Relaxed structures: Fm-3m ScS(100) on Pm-3m YAg(100)

1 cell of ScS(100) on 1 of YAg(100), with [01-1] along [010]; the film is strained by −1.9% and −1.9% in the plane and +0.7% along its normal. The learned potential PET-MAD placed the film on the substrate, for up to three pairs of terminations. DFT then relaxed up to 6 Å on each side of the interface, with the rest of the substrate held and the rest of the film rigid, and the same atoms of each slab alone.

The interface (4 Ag, 5 S, 5 Sc and 4 Y atoms), relaxed in r2SCAN+rVV10:
18
Lattice="3.61 0 0 0 3.61 0 0 0 40.32" pbc="T T F"
Ag 1.807 1.807 7.281
Y 0 3.607 8.992
Ag 1.808 1.808 10.815
Y 0 0 12.599
Ag 1.805 1.805 14.404
Y 3.609 3.61 16.234
Ag 1.802 1.804 18.076
Y 3.607 3.609 19.827
S 3.605 3.608 22.508
Sc 1.8 1.803 22.593
S 1.799 1.802 25.141
Sc 3.605 3.607 25.074
Sc 1.799 1.803 27.729
S 3.604 3.608 27.729
S 1.798 1.798 30.278
Sc 3.605 3.603 30.38
Sc 1.798 1.797 32.744
S 3.603 3.602 33.087

The slab of Pm-3m YAg(100) alone (4 Ag and 4 Y atoms), relaxed in r2SCAN+rVV10:
8
Lattice="3.61 0 0 0 3.61 0 0 0 25.6" pbc="T T F"
Ag 1.807 1.807 6.577
Y 0 3.607 8.287
Ag 1.808 1.808 10.111
Y 0 0 11.895
Ag 1.805 1.805 13.7
Y 3.61 3.609 15.5
Ag 1.804 1.806 17.369
Y 3.609 0.004 19.023

The strained slab of Fm-3m ScS(100) alone (5 S and 5 Sc atoms), relaxed in r2SCAN+rVV10:
10
Lattice="3.61 0 0 0 3.61 0 0 0 24" pbc="T T F"
S 3.603 3.605 6.6
Sc 1.798 1.8 6.98
Sc 3.603 3.606 9.312
S 1.798 1.801 9.456
Sc 1.798 1.804 12.004
S 3.603 3.609 12.004
S 1.796 1.798 14.553
Sc 3.603 3.604 14.656
Sc 1.797 1.798 17.02
S 3.602 3.603 17.362

The interface (4 Ag, 5 S, 5 Sc and 4 Y atoms), relaxed in r2SCAN+rVV10:
18
Lattice="3.61 0 0 0 3.61 0 0 0 40.32" pbc="T T F"
Y 0.004 0.003 7.392
Ag 1.807 1.808 9.044
Y 0 0 10.915
Ag 1.805 1.805 12.712
Y 0 0 14.517
Ag 1.805 1.808 16.315
Y 0 0.005 18.155
Ag 1.805 1.81 19.839
Sc 0 0.019 21.884
S 1.805 1.825 22.464
S 0 0.025 24.927
Sc 1.805 1.83 25.052
Sc 0 0.026 27.614
S 1.805 1.831 27.614
S 3.609 0.021 30.163
Sc 1.806 1.826 30.265
Sc 3.61 0.02 32.63
S 1.804 1.826 32.972

The slab of Pm-3m YAg(100) alone (4 Ag and 4 Y atoms), relaxed in r2SCAN+rVV10:
8
Lattice="3.61 0 0 0 3.61 0 0 0 25.6" pbc="T T F"
Y 0.004 0.003 6.581
Ag 1.807 1.808 8.233
Y 0 0 10.105
Ag 1.805 1.805 11.901
Y 0 0 13.706
Ag 1.804 1.806 15.5
Y 3.608 0.003 17.367
Ag 1.802 1.808 19.039
